Relaxed structures from a DFT study of an adlayer of MoCp on Si-terminated hexagonal MoSi2(10-11)

They can include metastable forms and reference structures, such as a clean host or a free molecule. Learned potentials proposed many of the starting structures, and made any amorphous part.

A slab (C5H5Mo31Si70), relaxed in rev-vdW-DF2 with the first 45 atoms held:
111
Lattice="13.8718 0 0 -5.2924 12.8226 0 0 0 27.5" pbc="T T F"
Si 7.802 1.327 6.018
Si 2.546 1.763 6
Si 3.97 3.891 6.018
Si -1.287 4.328 6
Si 0.137 6.456 6.018
Si 8.752 6.892 6
Si -3.696 9.02 6.018
Si 4.919 9.457 6
Si 6.343 11.585 6.018
Si 1.086 12.021 6
Si 11.927 1.24 6.596
Si 8.094 3.804 6.596
Si 4.261 6.369 6.596
Si 0.429 8.933 6.596
Si -3.404 11.498 6.596
Si 5.538 2.025 7.139
Mo 0.258 2.458 7.148
Si 1.705 4.59 7.139
Mo 10.297 5.023 7.148
Si -2.128 7.154 7.139
Mo 6.464 7.587 7.148
Si 7.911 9.719 7.139
Mo 2.631 10.152 7.148
Si 4.079 12.283 7.139
Mo -1.202 12.716 7.148
Mo 9.633 1.958 7.717
Mo 5.8 4.523 7.717
Mo 1.968 7.087 7.717
Mo -1.865 9.652 7.717
Mo 8.174 12.216 7.717
Mo 7.054 0.176 8.287
Si 1.803 0.589 8.296
Mo 3.221 2.74 8.287
Si 11.842 3.153 8.296
Mo -0.612 5.305 8.287
Si 8.009 5.718 8.296
Mo 9.427 7.869 8.287
Si 4.176 8.282 8.296
Mo 5.594 10.434 8.287
Si 0.343 10.847 8.296
Si 11.172 0.112 8.839
Si 7.34 2.676 8.839
Si 3.507 5.241 8.839
Si -0.326 7.805 8.839
Si -4.159 10.37 8.839
Si 4.67 0.868 9.416
Si 13.307 1.323 9.378
Si 0.855 3.436 9.428
Si 9.475 3.899 9.36
Si 10.899 6.008 9.427
Si 5.635 6.454 9.375
Si 7.048 8.574 9.429
Si 1.81 9.017 9.374
Si 3.225 11.129 9.432
Si -2.026 11.583 9.381
Si 8.792 0.758 10.106
Si 4.967 3.337 10.086
Si 1.13 5.906 10.086
Si -2.702 8.476 10.086
Si 7.338 11.046 10.088
Mo 11.004 1.96 10.487
Mo 7.187 4.513 10.5
Mo 3.34 7.091 10.473
Mo -0.489 9.66 10.476
Mo -4.318 12.219 10.472
Si 2.411 1.556 10.605
Si -1.424 4.123 10.594
Si 8.615 6.691 10.569
Si 4.767 9.248 10.586
Si 0.974 11.809 10.614
Mo 6.515 1.47 11.119
Mo 2.706 4.055 11.178
Mo -1.129 6.623 11.181
Mo 8.896 9.178 11.177
Mo 5.095 11.743 11.176
Mo 0.064 2.212 11.619
Mo 10.129 4.799 11.584
Mo 6.264 7.34 11.615
Mo 2.432 9.898 11.606
Mo -1.388 12.475 11.615
Si 8.76 2.731 11.822
Si 1.072 7.819 11.826
Si -2.77 10.396 11.838
Si 12.551 0.139 11.862
Si 4.946 5.221 11.868
Si 4.231 2.144 12.246
Si 0.386 4.687 12.238
Si 10.404 7.257 12.229
Si 6.563 9.81 12.233
Si 2.763 12.342 12.348
Si 1.669 0.382 12.823
Si 11.684 2.948 12.812
Si 7.863 5.559 12.778
Si 2.631 6.102 12.821
Si 4.028 8.098 12.825
Si -1.248 8.7 12.832
Si 0.214 10.629 12.811
Si 8.796 11.249 12.822
Si 10.178 0.95 12.859
Si 6.468 3.351 12.896
Mo 7.911 1.481 13.836
H 5.36 0.085 14.821
C 6.292 0.482 15.22
H 2.368 11.518 15.153
C 2.227 12.576 15.366
C 6.506 1.806 15.696
H 5.759 2.593 15.753
C 8.494 0.638 15.914
C 7.872 1.914 16.102
H 9.522 0.386 16.158
H 8.354 2.809 16.488

A slab (C5H5Mo31Si70), relaxed in rev-vdW-DF2 with the first 45 atoms held:
111
Lattice="13.8718 0 0 -5.2924 12.8226 0 0 0 27.5" pbc="T T F"
Si 7.802 1.327 6.018
Si 2.546 1.763 6
Si 3.97 3.891 6.018
Si -1.287 4.328 6
Si 0.137 6.456 6.018
Si 8.752 6.892 6
Si -3.696 9.02 6.018
Si 4.919 9.457 6
Si 6.343 11.585 6.018
Si 1.086 12.021 6
Si 11.927 1.24 6.596
Si 8.094 3.804 6.596
Si 4.261 6.369 6.596
Si 0.429 8.933 6.596
Si -3.404 11.498 6.596
Si 5.538 2.025 7.139
Mo 0.258 2.458 7.148
Si 1.705 4.59 7.139
Mo 10.297 5.023 7.148
Si -2.128 7.154 7.139
Mo 6.464 7.587 7.148
Si 7.911 9.719 7.139
Mo 2.631 10.152 7.148
Si 4.079 12.283 7.139
Mo -1.202 12.716 7.148
Mo 9.633 1.958 7.717
Mo 5.8 4.523 7.717
Mo 1.968 7.087 7.717
Mo -1.865 9.652 7.717
Mo 8.174 12.216 7.717
Mo 7.054 0.176 8.287
Si 1.803 0.589 8.296
Mo 3.221 2.74 8.287
Si 11.842 3.153 8.296
Mo -0.612 5.305 8.287
Si 8.009 5.718 8.296
Mo 9.427 7.869 8.287
Si 4.176 8.282 8.296
Mo 5.594 10.434 8.287
Si 0.343 10.847 8.296
Si 11.172 0.112 8.839
Si 7.34 2.676 8.839
Si 3.507 5.241 8.839
Si -0.326 7.805 8.839
Si -4.159 10.37 8.839
Si 4.67 0.868 9.416
Si 13.307 1.323 9.378
Si 0.855 3.436 9.428
Si 9.475 3.898 9.36
Si 10.899 6.008 9.427
Si 5.635 6.454 9.375
Si 7.049 8.574 9.429
Si 1.81 9.017 9.373
Si 3.225 11.129 9.432
Si -2.026 11.583 9.38
Si 8.792 0.758 10.107
Si 4.967 3.337 10.086
Si 1.13 5.906 10.086
Si -2.703 8.476 10.086
Si 7.338 11.046 10.088
Mo 11.004 1.96 10.487
Mo 7.187 4.513 10.5
Mo 3.34 7.091 10.473
Mo -0.489 9.66 10.476
Mo -4.318 12.219 10.472
Si 2.411 1.556 10.604
Si -1.424 4.122 10.594
Si 8.615 6.691 10.568
Si 4.767 9.248 10.586
Si 0.973 11.809 10.613
Mo 6.514 1.47 11.119
Mo 2.706 4.054 11.178
Mo -1.129 6.623 11.181
Mo 8.896 9.178 11.178
Mo 5.095 11.743 11.176
Mo 0.063 2.212 11.62
Mo 10.129 4.799 11.583
Mo 6.264 7.34 11.615
Mo 2.432 9.898 11.606
Mo -1.388 12.475 11.615
Si 8.76 2.731 11.824
Si 1.072 7.819 11.825
Si -2.77 10.396 11.837
Si 12.551 0.139 11.862
Si 4.947 5.22 11.869
Si 4.23 2.144 12.245
Si 0.386 4.687 12.238
Si 10.404 7.258 12.229
Si 6.563 9.81 12.234
Si 2.763 12.341 12.346
Si 1.668 0.382 12.823
Si 11.683 2.948 12.812
Si 7.865 5.56 12.777
Si 2.632 6.101 12.821
Si 4.027 8.098 12.825
Si -1.248 8.699 12.832
Si 0.213 10.629 12.81
Si 8.796 11.249 12.822
Si 10.176 0.949 12.86
Si 6.467 3.351 12.896
Mo 7.908 1.479 13.836
H 5.322 0.146 14.817
H 2.288 11.508 15.123
C 6.266 0.511 15.215
C 2.18 12.567 15.347
C 6.522 1.822 15.706
H 5.8 2.631 15.777
C 8.476 0.593 15.901
H 9.497 0.306 16.137
C 7.893 1.884 16.108
H 8.403 2.76 16.502

A slab (C5H5Mo31Si70), relaxed in rev-vdW-DF2 with the first 45 atoms held:
111
Lattice="13.8718 0 0 -5.2924 12.8226 0 0 0 27.5" pbc="T T F"
Si 7.802 1.327 6.018
Si 2.546 1.763 6
Si 3.97 3.891 6.018
Si -1.287 4.328 6
Si 0.137 6.456 6.018
Si 8.752 6.892 6
Si -3.696 9.02 6.018
Si 4.919 9.457 6
Si 6.343 11.585 6.018
Si 1.086 12.021 6
Si 11.927 1.24 6.596
Si 8.094 3.804 6.596
Si 4.261 6.369 6.596
Si 0.429 8.933 6.596
Si -3.404 11.498 6.596
Si 5.538 2.025 7.139
Mo 0.258 2.458 7.148
Si 1.705 4.59 7.139
Mo 10.297 5.023 7.148
Si -2.128 7.154 7.139
Mo 6.464 7.587 7.148
Si 7.911 9.719 7.139
Mo 2.631 10.152 7.148
Si 4.079 12.283 7.139
Mo -1.202 12.716 7.148
Mo 9.633 1.958 7.717
Mo 5.8 4.523 7.717
Mo 1.968 7.087 7.717
Mo -1.865 9.652 7.717
Mo 8.174 12.216 7.717
Mo 7.054 0.176 8.287
Si 1.803 0.589 8.296
Mo 3.221 2.74 8.287
Si 11.842 3.153 8.296
Mo -0.612 5.305 8.287
Si 8.009 5.718 8.296
Mo 9.427 7.869 8.287
Si 4.176 8.282 8.296
Mo 5.594 10.434 8.287
Si 0.343 10.847 8.296
Si 11.172 0.112 8.839
Si 7.34 2.676 8.839
Si 3.507 5.241 8.839
Si -0.326 7.805 8.839
Si -4.159 10.37 8.839
Si 4.675 0.88 9.429
Si 13.309 1.323 9.374
Si 0.852 3.436 9.432
Si 9.473 3.889 9.381
Si 10.877 5.997 9.416
Si 5.642 6.452 9.378
Si 7.062 8.565 9.428
Si 1.809 9.027 9.36
Si 3.234 11.137 9.427
Si -2.031 11.583 9.375
Si 8.796 0.782 10.086
Si 4.965 3.352 10.088
Si 1.127 5.886 10.106
Si -2.699 8.466 10.086
Si 7.336 11.035 10.086
Mo 11.009 1.967 10.476
Mo 7.181 4.525 10.473
Mo 3.339 7.089 10.487
Mo -0.479 9.642 10.5
Mo -4.326 12.22 10.473
Si 2.394 1.554 10.586
Si -1.399 4.115 10.614
Si 8.618 6.685 10.605
Si 4.783 9.252 10.594
Si 0.949 11.819 10.569
Mo -1.151 6.599 11.119
Mo 6.522 1.484 11.177
Mo 2.722 4.05 11.176
Mo 8.912 9.184 11.179
Mo 5.077 11.752 11.181
Mo 0.059 2.205 11.606
Mo 10.111 4.781 11.615
Mo 6.27 7.341 11.62
Mo 2.462 9.927 11.584
Mo -1.401 12.469 11.615
Si 12.57 0.126 11.826
Si 8.729 2.703 11.838
Si 1.094 7.858 11.821
Si 4.886 5.268 11.862
Si -2.72 10.35 11.867
Si 4.19 2.116 12.233
Si 10.438 7.273 12.247
Si 6.592 9.816 12.238
Si 2.738 12.386 12.229
Si 0.39 4.648 12.347
Si 1.654 0.404 12.825
Si 10.251 1.006 12.832
Si 11.713 2.935 12.811
Si 6.423 3.554 12.822
Si 7.875 5.511 12.824
Si 4.018 8.076 12.812
Si 0.196 10.687 12.779
Si 8.837 11.231 12.822
Si 2.514 6.078 12.858
Si -1.197 8.478 12.897
Mo 0.249 6.609 13.837
H 11.557 5.244 14.831
H -0.034 3.819 15.139
C -1.375 5.625 15.225
C -0.158 4.877 15.359
C -1.138 6.942 15.708
H -1.872 7.74 15.774
C 0.834 5.743 15.906
H 1.859 5.474 16.141
C 0.232 7.027 16.106
H 0.73 7.913 16.493

A slab (C5H5Mo31Si70), relaxed in rev-vdW-DF2 with the first 45 atoms held:
111
Lattice="13.8718 0 0 -5.2924 12.8226 0 0 0 27.5" pbc="T T F"
Si 7.802 1.327 6.018
Si 2.546 1.763 6
Si 3.97 3.891 6.018
Si -1.287 4.328 6
Si 0.137 6.456 6.018
Si 8.752 6.892 6
Si -3.696 9.02 6.018
Si 4.919 9.457 6
Si 6.343 11.585 6.018
Si 1.086 12.021 6
Si 11.927 1.24 6.596
Si 8.094 3.804 6.596
Si 4.261 6.369 6.596
Si 0.429 8.933 6.596
Si -3.404 11.498 6.596
Si 5.538 2.025 7.139
Mo 0.258 2.458 7.148
Si 1.705 4.59 7.139
Mo 10.297 5.023 7.148
Si -2.128 7.154 7.139
Mo 6.464 7.587 7.148
Si 7.911 9.719 7.139
Mo 2.631 10.152 7.148
Si 4.079 12.283 7.139
Mo -1.202 12.716 7.148
Mo 9.633 1.958 7.717
Mo 5.8 4.523 7.717
Mo 1.968 7.087 7.717
Mo -1.865 9.652 7.717
Mo 8.174 12.216 7.717
Mo 7.054 0.176 8.287
Si 1.803 0.589 8.296
Mo 3.221 2.74 8.287
Si 11.842 3.153 8.296
Mo -0.612 5.305 8.287
Si 8.009 5.718 8.296
Mo 9.427 7.869 8.287
Si 4.176 8.282 8.296
Mo 5.594 10.434 8.287
Si 0.343 10.847 8.296
Si 11.172 0.112 8.839
Si 7.34 2.676 8.839
Si 3.507 5.241 8.839
Si -0.326 7.805 8.839
Si -4.159 10.37 8.839
Si 4.689 0.864 9.421
Si 13.297 1.323 9.378
Si 0.842 3.437 9.426
Si 9.473 3.892 9.378
Si 10.9 6.008 9.42
Si 5.636 6.446 9.382
Si 7.049 8.57 9.429
Si 1.808 9.02 9.366
Si 3.227 11.137 9.436
Si -2.024 11.587 9.374
Si 8.786 0.777 10.127
Si 4.965 3.339 10.101
Si 1.128 5.9 10.085
Si -2.699 8.476 10.08
Si 7.337 11.045 10.085
Mo 10.996 1.96 10.473
Mo 7.183 4.508 10.499
Mo 3.333 7.088 10.47
Mo -0.487 9.662 10.476
Mo -4.319 12.22 10.472
Si 2.401 1.548 10.591
Si -1.434 4.112 10.616
Si 8.62 6.69 10.577
Si 4.764 9.244 10.591
Si 0.972 11.822 10.609
Mo 6.557 1.485 11.229
Mo 2.693 4.038 11.16
Mo -1.127 6.623 11.171
Mo 8.9 9.186 11.173
Mo 5.095 11.748 11.183
Mo 0.056 2.216 11.617
Mo 10.15 4.825 11.594
Mo 6.274 7.343 11.611
Mo 2.426 9.875 11.602
Mo -1.388 12.466 11.616
Si 12.547 0.142 11.845
Si 1.071 7.801 11.825
Si -2.767 10.392 11.829
Si 4.926 5.231 11.89
Si 8.756 2.861 11.958
Si 4.187 2.122 12.237
Si 0.384 4.683 12.239
Si 10.419 7.28 12.229
Si 6.569 9.811 12.232
Si 2.747 12.257 12.376
Si 1.659 0.397 12.825
Si 10.116 0.958 12.816
Si 11.655 2.879 12.849
Si 7.893 5.578 12.786
Si 2.611 6.085 12.827
Si 4.029 8.07 12.824
Si -1.233 8.684 12.825
Si 0.213 10.632 12.83
Si 8.805 11.251 12.822
Si 6.421 3.523 12.902
Mo 7.695 1.449 13.717
C 7.935 0.12 15.639
H 10.078 0.785 15.617
C 9.023 1.046 15.631
H 2.722 11.859 15.601
C 8.491 2.371 15.719
H 9.067 3.293 15.735
H 5.72 0.463 15.76
C 6.728 0.874 15.754
C 7.071 2.259 15.817
H 6.373 3.082 15.935

A slab (C5H5Mo31Si70), relaxed in rev-vdW-DF2 with the first 45 atoms held:
111
Lattice="13.8718 0 0 -5.2924 12.8226 0 0 0 27.5" pbc="T T F"
Si 7.802 1.327 6.018
Si 2.546 1.763 6
Si 3.97 3.891 6.018
Si -1.287 4.328 6
Si 0.137 6.456 6.018
Si 8.752 6.892 6
Si -3.696 9.02 6.018
Si 4.919 9.457 6
Si 6.343 11.585 6.018
Si 1.086 12.021 6
Si 11.927 1.24 6.596
Si 8.094 3.804 6.596
Si 4.261 6.369 6.596
Si 0.429 8.933 6.596
Si -3.404 11.498 6.596
Si 5.538 2.025 7.139
Mo 0.258 2.458 7.148
Si 1.705 4.59 7.139
Mo 10.297 5.023 7.148
Si -2.128 7.154 7.139
Mo 6.464 7.587 7.148
Si 7.911 9.719 7.139
Mo 2.631 10.152 7.148
Si 4.079 12.283 7.139
Mo -1.202 12.716 7.148
Mo 9.633 1.958 7.717
Mo 5.8 4.523 7.717
Mo 1.968 7.087 7.717
Mo -1.865 9.652 7.717
Mo 8.174 12.216 7.717
Mo 7.054 0.176 8.287
Si 1.803 0.589 8.296
Mo 3.221 2.74 8.287
Si 11.842 3.153 8.296
Mo -0.612 5.305 8.287
Si 8.009 5.718 8.296
Mo 9.427 7.869 8.287
Si 4.176 8.282 8.296
Mo 5.594 10.434 8.287
Si 0.343 10.847 8.296
Si 11.172 0.112 8.839
Si 7.34 2.676 8.839
Si 3.507 5.241 8.839
Si -0.326 7.805 8.839
Si -4.159 10.37 8.839
Si 4.694 0.879 9.42
Si 13.302 1.317 9.382
Si 0.843 3.441 9.429
Si 9.474 3.891 9.366
Si 10.893 6.008 9.435
Si 5.642 6.457 9.374
Si 7.062 8.557 9.421
Si 1.799 9.017 9.378
Si 3.215 11.13 9.426
Si -2.025 11.585 9.378
Si 8.794 0.77 10.085
Si 4.966 3.347 10.08
Si 1.131 5.915 10.085
Si -2.712 8.471 10.126
Si 7.338 11.032 10.101
Mo 10.999 1.959 10.47
Mo 7.179 4.533 10.476
Mo 3.347 7.091 10.472
Mo -0.502 9.654 10.473
Mo -4.316 12.201 10.499
Si 2.414 1.561 10.577
Si -1.442 4.115 10.591
Si 8.637 6.693 10.609
Si 4.774 9.241 10.591
Si 0.939 11.805 10.617
Mo 6.538 1.493 11.171
Mo 2.694 4.057 11.174
Mo -1.112 6.619 11.183
Mo 8.93 9.179 11.227
Mo 5.066 11.732 11.161
Mo 0.068 2.215 11.611
Mo 10.092 4.746 11.602
Mo 6.278 7.337 11.616
Mo 2.429 9.909 11.618
Mo -1.349 12.518 11.594
Si 8.737 2.671 11.825
Si 4.899 5.262 11.829
Si 1.049 7.836 11.845
Si 12.591 0.103 11.89
Si -2.741 10.553 11.957
Si 4.213 2.15 12.229
Si 0.362 4.682 12.232
Si 6.561 9.815 12.237
Si 2.757 12.376 12.239
Si 10.411 7.13 12.375
Si 1.688 0.45 12.786
Si 10.276 0.957 12.827
Si 11.695 2.941 12.824
Si 6.433 3.554 12.825
Si 7.878 5.503 12.829
Si 2.599 6.122 12.822
Si 4.032 8.091 12.825
Si -1.383 8.648 12.817
Si 0.155 10.57 12.85
Si 8.794 11.215 12.899
Mo 10.068 9.144 13.718
H 10.159 6.734 15.613
C 10.193 7.82 15.645
H -1.48 8.261 15.589
C -2.503 8.629 15.612
C -2.896 10.004 15.703
H -2.23 10.863 15.7
H 8.027 8.39 15.795
C 9.072 8.695 15.773
C 9.556 10.038 15.826
H 8.947 10.928 15.946

A slab (C10H10Mo32Si70), relaxed in rev-vdW-DF2 with the first 45 atoms held:
122
Lattice="13.8718 0 0 -5.2924 12.8226 0 0 0 27.5" pbc="T T F"
Si 7.802 1.327 6.018
Si 2.546 1.763 6
Si 3.97 3.891 6.018
Si -1.287 4.328 6
Si 0.137 6.456 6.018
Si 8.752 6.892 6
Si -3.696 9.02 6.018
Si 4.919 9.457 6
Si 6.343 11.585 6.018
Si 1.086 12.021 6
Si 11.927 1.24 6.596
Si 8.094 3.804 6.596
Si 4.261 6.369 6.596
Si 0.429 8.933 6.596
Si -3.404 11.498 6.596
Si 5.538 2.025 7.139
Mo 0.258 2.458 7.148
Si 1.705 4.59 7.139
Mo 10.297 5.023 7.148
Si -2.128 7.154 7.139
Mo 6.464 7.587 7.148
Si 7.911 9.719 7.139
Mo 2.631 10.152 7.148
Si 4.079 12.283 7.139
Mo -1.202 12.716 7.148
Mo 9.633 1.958 7.717
Mo 5.8 4.523 7.717
Mo 1.968 7.087 7.717
Mo -1.865 9.652 7.717
Mo 8.174 12.216 7.717
Mo 7.054 0.176 8.287
Si 1.803 0.589 8.296
Mo 3.221 2.74 8.287
Si 11.842 3.153 8.296
Mo -0.612 5.305 8.287
Si 8.009 5.718 8.296
Mo 9.427 7.869 8.287
Si 4.176 8.282 8.296
Mo 5.594 10.434 8.287
Si 0.343 10.847 8.296
Si 11.172 0.112 8.839
Si 7.34 2.676 8.839
Si 3.507 5.241 8.839
Si -0.326 7.805 8.839
Si -4.159 10.37 8.839
Si 4.68 0.872 9.407
Si 13.306 1.312 9.385
Si 0.846 3.436 9.426
Si 9.478 3.9 9.353
Si 10.902 6.011 9.435
Si 5.636 6.458 9.374
Si 7.053 8.562 9.423
Si 1.802 9.015 9.375
Si 3.215 11.127 9.429
Si -2.024 11.585 9.384
Si 8.794 0.748 10.097
Si 4.97 3.342 10.077
Si 1.134 5.914 10.08
Si -2.709 8.477 10.124
Si 7.339 11.04 10.103
Mo 10.997 1.962 10.477
Mo 7.189 4.523 10.496
Mo 3.344 7.095 10.468
Mo -0.5 9.665 10.472
Mo -4.312 12.204 10.493
Si 2.423 1.568 10.588
Si -1.433 4.125 10.59
Si 8.643 6.704 10.59
Si 4.767 9.25 10.585
Si 0.966 11.811 10.639
Mo 6.525 1.483 11.111
Mo 2.705 4.064 11.173
Mo -1.1 6.631 11.19
Mo 8.923 9.178 11.229
Mo 5.085 11.739 11.166
Mo 0.062 2.213 11.619
Mo 10.108 4.768 11.582
Mo 6.261 7.337 11.62
Mo 2.415 9.901 11.61
Mo -1.348 12.525 11.599
Si 8.762 2.696 11.789
Si 1.063 7.827 11.82
Si 12.578 0.109 11.909
Si 4.95 5.219 11.859
Si -2.745 10.563 11.951
Si 4.238 2.181 12.243
Si 0.383 4.689 12.231
Si 6.546 9.82 12.241
Si 2.764 12.347 12.339
Si 10.416 7.143 12.367
Si 1.693 0.447 12.781
Si 10.202 0.931 12.845
Si 11.686 2.942 12.801
Si 7.863 5.535 12.78
Si 2.666 6.089 12.812
Si 4.019 8.117 12.819
Si -1.381 8.663 12.817
Si 0.16 10.565 12.839
Si 6.479 3.352 12.895
Si 8.797 11.222 12.89
Mo 10.064 9.151 13.715
Mo 7.937 1.488 13.837
H 5.305 0.235 14.765
H 2.207 11.502 15.048
C 6.259 0.553 15.182
C 2.141 12.558 15.299
H 10.324 6.735 15.595
C 10.272 7.82 15.638
H -1.442 8.431 15.608
C -2.49 8.718 15.626
C 6.564 1.84 15.71
C -2.989 10.057 15.714
H -2.391 10.964 15.725
H 5.875 2.676 15.797
H 8.066 8.218 15.757
C 9.084 8.603 15.754
C 9.461 9.979 15.815
C 8.467 0.529 15.879
H 8.785 10.822 15.929
H 9.476 0.198 16.108
C 7.934 1.836 16.117
H 8.478 2.682 16.533

A slab (C10H10Mo32Si70), relaxed in rev-vdW-DF2 with the first 45 atoms held:
122
Lattice="13.8718 0 0 -5.2924 12.8226 0 0 0 27.5" pbc="T T F"
Si 7.802 1.327 6.018
Si 2.546 1.763 6
Si 3.97 3.891 6.018
Si -1.287 4.328 6
Si 0.137 6.456 6.018
Si 8.752 6.892 6
Si -3.696 9.02 6.018
Si 4.919 9.457 6
Si 6.343 11.585 6.018
Si 1.086 12.021 6
Si 11.927 1.24 6.596
Si 8.094 3.804 6.596
Si 4.261 6.369 6.596
Si 0.429 8.933 6.596
Si -3.404 11.498 6.596
Si 5.538 2.025 7.139
Mo 0.258 2.458 7.148
Si 1.705 4.59 7.139
Mo 10.297 5.023 7.148
Si -2.128 7.154 7.139
Mo 6.464 7.587 7.148
Si 7.911 9.719 7.139
Mo 2.631 10.152 7.148
Si 4.079 12.283 7.139
Mo -1.202 12.716 7.148
Mo 9.633 1.958 7.717
Mo 5.8 4.523 7.717
Mo 1.968 7.087 7.717
Mo -1.865 9.652 7.717
Mo 8.174 12.216 7.717
Mo 7.054 0.176 8.287
Si 1.803 0.589 8.296
Mo 3.221 2.74 8.287
Si 11.842 3.153 8.296
Mo -0.612 5.305 8.287
Si 8.009 5.718 8.296
Mo 9.427 7.869 8.287
Si 4.176 8.282 8.296
Mo 5.594 10.434 8.287
Si 0.343 10.847 8.296
Si 11.172 0.112 8.839
Si 7.34 2.676 8.839
Si 3.507 5.241 8.839
Si -0.326 7.805 8.839
Si -4.159 10.37 8.839
Si 4.689 0.868 9.431
Si 13.307 1.334 9.367
Si 0.845 3.436 9.414
Si 9.47 3.886 9.377
Si 10.885 6.006 9.427
Si 5.647 6.463 9.36
Si 7.07 8.568 9.432
Si 1.801 9.018 9.382
Si 3.204 11.131 9.418
Si -2.021 11.58 9.374
Si 8.802 0.782 10.087
Si 4.961 3.321 10.1
Si 1.133 5.907 10.083
Si -2.697 8.48 10.082
Si 7.336 11.021 10.103
Mo 11.023 1.953 10.493
Mo 7.168 4.529 10.481
Mo 3.353 7.085 10.495
Mo -0.489 9.662 10.467
Mo -4.325 12.228 10.484
Si 2.436 1.561 10.614
Si -1.416 4.133 10.581
Si 8.608 6.692 10.587
Si 4.814 9.257 10.591
Si 0.946 11.823 10.601
Mo 2.688 4.047 11.123
Mo 5.053 11.73 11.118
Mo 6.56 1.499 11.181
Mo -1.13 6.623 11.176
Mo 8.943 9.192 11.181
Mo 0.087 2.24 11.589
Mo 10.092 4.776 11.619
Mo 6.282 7.355 11.585
Mo 2.431 9.908 11.62
Mo -1.409 12.463 11.614
Si 12.591 0.171 11.823
Si 4.932 5.282 11.801
Si -2.768 10.391 11.839
Si 8.755 2.677 11.876
Si 1.12 7.785 11.875
Si 0.39 4.723 12.239
Si 10.415 7.253 12.234
Si 2.769 12.411 12.249
Si 4.233 2.094 12.34
Si 6.602 9.786 12.336
Si 1.65 0.37 12.799
Si 11.687 2.994 12.775
Si 7.855 5.527 12.804
Si 4.034 8.101 12.758
Si -1.179 8.656 12.808
Si 0.198 10.669 12.817
Si 10.312 0.785 12.893
Si 6.37 3.518 12.851
Si 2.639 5.93 12.899
Si 8.721 11.218 12.861
Mo 4.09 4.058 13.83
Mo 6.452 11.733 13.832
H 1.534 2.669 14.788
H 3.877 10.394 14.829
H 3.824 1.263 15.116
H 6.145 8.947 15.128
C 2.465 3.056 15.197
C 4.82 10.765 15.224
C 3.688 2.318 15.34
C 6.03 10.005 15.356
C 2.685 4.373 15.689
H 1.943 5.166 15.75
C 5.072 12.08 15.706
H 9.64 0.064 15.771
C 4.666 3.191 15.902
C 7.032 10.86 15.903
H 5.693 2.932 16.144
C 4.051 4.469 16.101
H 8.056 10.58 16.135
C 6.444 12.15 16.104
H 12.243 0.208 16.492
H 4.536 5.357 16.499

A slab (C10H10Mo32Si70), relaxed in rev-vdW-DF2 with the first 45 atoms held:
122
Lattice="13.8718 0 0 -5.2924 12.8226 0 0 0 27.5" pbc="T T F"
Si 7.802 1.327 6.018
Si 2.546 1.763 6
Si 3.97 3.891 6.018
Si -1.287 4.328 6
Si 0.137 6.456 6.018
Si 8.752 6.892 6
Si -3.696 9.02 6.018
Si 4.919 9.457 6
Si 6.343 11.585 6.018
Si 1.086 12.021 6
Si 11.927 1.24 6.596
Si 8.094 3.804 6.596
Si 4.261 6.369 6.596
Si 0.429 8.933 6.596
Si -3.404 11.498 6.596
Si 5.538 2.025 7.139
Mo 0.258 2.458 7.148
Si 1.705 4.59 7.139
Mo 10.297 5.023 7.148
Si -2.128 7.154 7.139
Mo 6.464 7.587 7.148
Si 7.911 9.719 7.139
Mo 2.631 10.152 7.148
Si 4.079 12.283 7.139
Mo -1.202 12.716 7.148
Mo 9.633 1.958 7.717
Mo 5.8 4.523 7.717
Mo 1.968 7.087 7.717
Mo -1.865 9.652 7.717
Mo 8.174 12.216 7.717
Mo 7.054 0.176 8.287
Si 1.803 0.589 8.296
Mo 3.221 2.74 8.287
Si 11.842 3.153 8.296
Mo -0.612 5.305 8.287
Si 8.009 5.718 8.296
Mo 9.427 7.869 8.287
Si 4.176 8.282 8.296
Mo 5.594 10.434 8.287
Si 0.343 10.847 8.296
Si 11.172 0.112 8.839
Si 7.34 2.676 8.839
Si 3.507 5.241 8.839
Si -0.326 7.805 8.839
Si -4.159 10.37 8.839
Si 4.679 0.872 9.426
Si 13.311 1.336 9.352
Si 0.863 3.446 9.435
Si 9.469 3.893 9.373
Si 10.886 5.997 9.422
Si 5.635 6.45 9.375
Si 7.048 8.562 9.429
Si 1.808 9.02 9.384
Si 3.22 11.13 9.407
Si -2.026 11.57 9.385
Si 8.803 0.777 10.077
Si 4.967 3.349 10.08
Si 1.124 5.912 10.124
Si -2.7 8.476 10.104
Si 7.334 11.006 10.097
Mo 11.022 1.958 10.496
Mo 7.177 4.531 10.468
Mo 3.333 7.1 10.472
Mo -0.48 9.639 10.493
Mo -4.334 12.22 10.477
Si 2.4 1.56 10.59
Si -1.396 4.14 10.589
Si 8.599 6.685 10.585
Si 4.799 9.247 10.638
Si 0.964 11.826 10.588
Mo 5.066 11.741 11.111
Mo 6.538 1.5 11.174
Mo 2.733 4.066 11.19
Mo -1.117 6.613 11.229
Mo 8.917 9.175 11.165
Mo 0.068 2.203 11.582
Mo 10.094 4.772 11.62
Mo 6.248 7.337 11.61
Mo 2.485 9.961 11.599
Mo -1.398 12.472 11.619
Si 12.595 0.131 11.788
Si 4.896 5.263 11.821
Si 8.783 2.655 11.857
Si -2.753 10.367 11.909
Si 1.087 7.997 11.95
Si 4.215 2.125 12.231
Si 10.378 7.256 12.24
Si 2.779 12.44 12.243
Si 6.597 9.782 12.339
Si 0.379 4.577 12.364
Si 1.646 0.378 12.8
Si 11.695 2.97 12.78
Si 6.498 3.525 12.812
Si 7.852 5.552 12.819
Si 2.452 6.101 12.819
Si 3.993 8.003 12.838
Si 0.233 10.705 12.782
Si 8.743 11.188 12.845
Si 10.313 0.787 12.895
Si -1.241 8.659 12.893
Mo 0.02 6.582 13.712
Mo 6.479 11.745 13.837
H 3.831 10.533 14.775
H 5.999 8.939 15.039
C 4.792 10.833 15.188
C 5.953 9.995 15.294
H 0.454 4.162 15.566
C 0.308 5.238 15.621
H 2.405 6.032 15.643
C 1.336 6.227 15.649
H -1.927 5.442 15.693
C -0.946 5.914 15.719
C 0.725 7.516 15.74
C 5.123 12.113 15.719
H 9.742 0.137 15.814
C -0.69 7.316 15.803
H 1.242 8.471 15.78
H -1.439 8.096 15.911
C 7.004 10.767 15.871
H 8.008 10.417 16.093
C 6.495 12.082 16.119
H 12.349 0.094 16.535
